Relaxed point defects in GaAs (F-43m)

Each is one defect in a periodic cell, named by the atoms that it adds and removes. Nearby atoms may have rearranged, and its site needn't be the most stable one. Unless it was free, the lattice is the bulk crystal's, which may come from another functional.

One interstitial Cu atom (As27CuGa27, charge -1), relaxed in r2SCAN:
55
Lattice="-8.4997 0 8.4997 0 8.4997 8.4997 -8.4997 8.4997 0" pbc="T T T"
Ga -2.802 0.021 2.805
Ga -0.004 2.806 2.81
Ga -8.465 5.683 2.82
Ga -5.685 8.458 2.813
As -4.247 4.247 4.235
As -7.088 7.084 4.247
As -9.9 9.909 4.237
Ga -8.482 2.857 5.635
Ga -2.853 8.484 5.637
Ga -2.826 2.825 5.652
Ga -5.664 5.667 5.658
Ga -11.226 5.76 5.723
Ga -8.502 8.493 5.682
Ga -5.772 11.193 5.744
As -7.086 4.255 7.074
As -4.26 7.095 7.077
As -12.734 9.9 7.068
As -9.905 12.739 7.067
As -9.861 7.143 7.178
As -7.166 9.854 7.193
Ga -5.668 2.822 8.435
Ga -2.821 5.674 8.435
Ga -8.451 5.669 8.54
Ga -5.672 8.451 8.546
Ga -11.325 8.558 8.559
Ga -8.569 11.331 8.566
As -12.75 12.754 9.774
As -9.906 4.236 9.892
As -12.749 7.073 9.887
As -15.577 9.9 9.879
As -4.241 9.915 9.888
As -7.08 12.754 9.889
As -9.9 15.581 9.882
As -7.046 7.039 10
As -10.011 10.009 10.038
Ga -11.328 5.658 11.307
Ga -8.519 8.518 11.318
Ga -5.663 11.333 11.307
Ga -14.055 14.075 11.37
Ga -11.505 11.495 11.463
As -9.916 7.075 12.732
As -7.075 9.916 12.73
As -15.606 12.693 12.745
As -12.69 15.623 12.736
As -12.813 9.844 12.752
As -9.854 12.807 12.751
Cu -12.835 12.777 13.069
Ga -8.498 5.635 14.13
Ga -5.638 8.5 14.129
As -9.908 9.911 15.53
As -15.572 15.571 15.53
As -12.74 12.738 15.563
Ga -8.491 8.491 16.951
Ga -11.315 11.318 16.967
Ga -14.163 14.161 16.965

One interstitial Cu atom (As27CuGa27, charge -3), loosely relaxed in r2SCAN:
55
Lattice="-8.4997 0 8.4997 0 8.4997 8.4997 -8.4997 8.4997 0" pbc="T T T"
Ga -8.412 5.653 2.803
Ga -5.665 8.441 2.801
Ga -8.503 11.275 2.783
As -4.225 4.215 4.199
As -7.058 7.068 4.231
As -9.895 9.884 4.183
Ga -8.437 2.83 5.622
Ga -5.635 5.64 5.629
Ga -2.831 8.436 5.63
Ga -11.309 11.297 5.63
Ga -11.171 5.693 5.736
Ga -8.489 8.494 5.656
Ga -5.691 11.196 5.743
As -9.901 12.713 7.049
As -7.053 4.24 7.064
As -4.236 7.049 7.075
As -12.729 9.897 7.054
As -9.879 7.174 7.152
As -7.168 9.885 7.155
Ga -5.642 2.821 8.465
Ga -8.47 5.672 8.477
Ga -5.674 8.463 8.482
Ga -11.313 14.124 8.465
Ga -11.289 8.603 8.587
Ga -8.602 11.282 8.592
As -9.881 4.22 9.846
As -15.551 9.869 9.847
As -12.77 12.763 9.831
As -9.848 15.531 9.839
As -12.726 7.066 9.877
As -7.129 7.121 9.914
As -4.213 9.862 9.852
As -7.054 12.715 9.874
As -10.128 10.126 10.117
Ga -11.303 5.639 11.279
Ga -5.689 5.686 11.269
Ga -8.594 8.584 11.274
Ga -5.635 11.283 11.278
Ga -11.25 16.965 11.272
Ga -11.901 11.892 11.972
As -9.893 7.047 12.719
As -7.055 9.882 12.715
As -15.6 12.673 12.707
As -12.683 15.608 12.705
As -12.825 9.775 12.787
As -9.773 12.819 12.769
Cu -13.264 13.299 13.35
Ga -16.979 14.104 14.118
Ga -14.115 16.972 14.122
As -9.856 9.857 15.49
As -15.509 15.505 15.503
As -12.686 12.688 15.637
Ga -16.931 16.934 16.921
Ga -11.238 11.235 16.975
Ga -14.117 14.118 16.985

One interstitial Cu atom (As27CuGa27, charge -2, atomic moments summing to 0.6 μB), loosely relaxed in r2SCAN:
55
Lattice="-8.4997 0 8.4997 0 8.4997 8.4997 -8.4997 8.4997 0" pbc="T T T"
Ga -8.413 5.648 2.814
Ga -5.66 8.423 2.812
Ga -11.252 8.473 2.778
Ga -8.486 11.265 2.784
As -4.224 4.22 4.218
As -7.063 7.062 4.245
As -9.889 9.886 4.202
Ga -8.438 2.826 5.631
Ga -5.637 5.64 5.645
Ga -2.827 8.437 5.638
Ga -11.306 11.3 5.637
Ga -11.177 5.703 5.704
Ga -8.488 8.49 5.666
Ga -5.7 11.19 5.713
As -7.057 4.236 7.072
As -4.236 7.056 7.081
As -12.728 9.89 7.052
As -9.896 12.721 7.053
As -9.885 7.159 7.153
As -7.16 9.89 7.156
Ga -5.644 2.809 8.453
Ga -8.473 5.666 8.481
Ga -5.67 8.47 8.485
Ga -11.309 14.133 8.457
Ga -11.291 8.593 8.583
Ga -8.594 11.288 8.588
As -12.759 12.751 9.806
As -9.88 4.213 9.872
As -12.723 7.059 9.881
As -7.126 7.12 9.91
As -15.544 9.861 9.863
As -4.211 9.872 9.873
As -7.054 12.719 9.879
As -9.852 15.534 9.861
As -10.12 10.118 10.098
Ga -5.675 5.674 11.229
Ga -11.306 5.637 11.293
Ga -8.589 8.586 11.26
Ga -5.635 11.298 11.291
Ga -11.896 11.878 11.939
As -9.893 7.056 12.713
As -7.058 9.888 12.71
As -15.602 12.691 12.705
As -12.696 15.611 12.698
As -12.815 9.771 12.782
As -9.78 12.803 12.767
Cu -13.252 13.278 13.313
Ga -16.983 14.115 14.114
Ga -14.124 16.976 14.115
As -9.864 9.864 15.512
As -15.523 15.519 15.512
As -12.696 12.697 15.619
Ga -16.94 16.94 16.935
Ga -11.254 11.253 16.975
Ga -14.122 14.123 16.98

One interstitial Cu atom (As64CuGa64, charge +1), relaxed in r2SCAN:
129
Lattice="-11.3329 0 11.3329 0 11.3329 11.3329 -11.3329 11.3329 0" pbc="T T T"
Ga -2.835 2.832 0.008
Ga -8.5 8.5 0.046
Ga -0.059 0.059 0.055
Ga -5.613 5.612 0.055
Ga -2.836 0.006 2.833
Ga -5.659 2.832 2.832
Ga -0.011 2.832 2.832
Ga -8.499 5.667 2.836
Ga -2.835 5.655 2.832
Ga -11.333 8.502 2.837
Ga -5.667 8.497 2.839
Ga -8.501 11.33 2.837
As -4.252 4.249 4.25
As -7.084 7.083 4.248
As -9.916 9.916 4.248
As -12.751 12.748 4.25
Ga -5.621 0.054 5.615
Ga -0.056 5.615 5.611
Ga -8.5 2.841 5.663
Ga -2.835 2.832 5.658
Ga -11.334 5.67 5.665
Ga -5.668 5.666 5.664
Ga -14.162 8.503 5.664
Ga -8.5 8.499 5.666
Ga -2.842 8.497 5.664
Ga -11.334 11.331 5.663
Ga -5.67 11.331 5.666
Ga -8.503 14.159 5.665
As -7.084 4.251 7.08
As -9.917 7.083 7.082
As -4.252 7.082 7.08
As -12.75 9.917 7.081
As -7.084 9.915 7.082
As -9.918 12.748 7.079
As -15.577 12.757 7.091
As -12.759 15.575 7.089
Ga -8.506 0.051 8.496
Ga -11.335 2.84 8.498
Ga -5.669 2.841 8.496
Ga -14.162 5.668 8.498
Ga -8.5 5.667 8.497
Ga -2.84 5.668 8.495
Ga -16.953 8.497 8.495
Ga -11.334 8.499 8.497
Ga -5.668 8.498 8.497
Ga -0.049 8.502 8.495
Ga -14.161 11.331 8.496
Ga -8.501 11.331 8.497
Ga -2.841 11.331 8.497
Ga -11.332 14.16 8.494
Ga -5.667 14.158 8.5
Ga -8.497 16.948 8.494
As -9.919 4.251 9.913
As -12.75 7.082 9.914
As -7.084 7.083 9.913
As -15.579 9.926 9.923
As -9.917 9.915 9.913
As -4.251 9.917 9.913
As -12.749 12.749 9.911
As -7.083 12.747 9.914
As -18.408 12.756 9.922
As -15.585 15.586 9.913
As -9.925 15.577 9.922
As -12.754 18.407 9.922
Ga -8.503 2.839 11.329
Ga -11.335 5.665 11.33
Ga -5.669 5.668 11.329
Ga -14.161 8.498 11.327
Ga -8.501 8.499 11.328
Ga -2.839 8.502 11.328
Ga -16.995 11.34 11.337
Ga -11.333 11.332 11.326
Ga -5.667 11.332 11.33
Ga -14.167 14.166 11.324
Ga -8.498 14.159 11.327
Ga -11.34 16.992 11.337
As -12.75 4.251 12.747
As -9.919 7.082 12.745
As -12.75 9.917 12.744
As -7.084 9.917 12.745
As -9.916 12.749 12.743
As -4.252 12.747 12.748
As -18.42 15.585 12.745
As -15.585 18.42 12.745
As -15.574 7.092 12.756
As -18.405 9.925 12.754
As -21.241 12.758 12.758
As -15.58 12.755 12.75
As -12.755 15.579 12.751
As -7.092 15.574 12.756
As -9.926 18.407 12.752
As -12.76 21.242 12.756
Ga -8.505 5.667 14.157
Ga -11.335 8.497 14.154
Ga -5.669 8.502 14.157
Ga -14.168 11.328 14.162
Ga -8.5 11.332 14.155
Ga -17.007 14.166 14.162
Ga -11.328 14.167 14.161
Ga -14.167 17.006 14.162
As -12.76 7.092 15.571
As -15.585 9.917 15.582
As -9.93 9.927 15.57
As -18.418 12.748 15.582
As -12.755 12.756 15.573
As -7.095 12.758 15.571
As -21.244 15.575 15.574
As -15.579 15.578 15.573
As -9.918 15.587 15.581
As -18.408 18.407 15.571
As -12.75 18.42 15.581
As -15.58 21.244 15.575
Ga -8.503 8.499 16.942
Ga -11.342 11.341 16.987
Ga -14.167 14.167 17
Ga -16.994 16.992 16.987
As -12.757 9.927 18.401
As -15.585 12.749 18.414
As -9.93 12.759 18.401
As -18.405 15.575 18.402
As -12.751 15.585 18.414
As -21.274 18.389 18.384
As -15.578 18.406 18.402
As -18.396 21.273 18.386
Cu -19.844 19.842 19.854
As -12.761 12.759 21.238
As -15.575 15.575 21.24
As -18.386 18.385 21.274
As -21.283 21.283 21.279
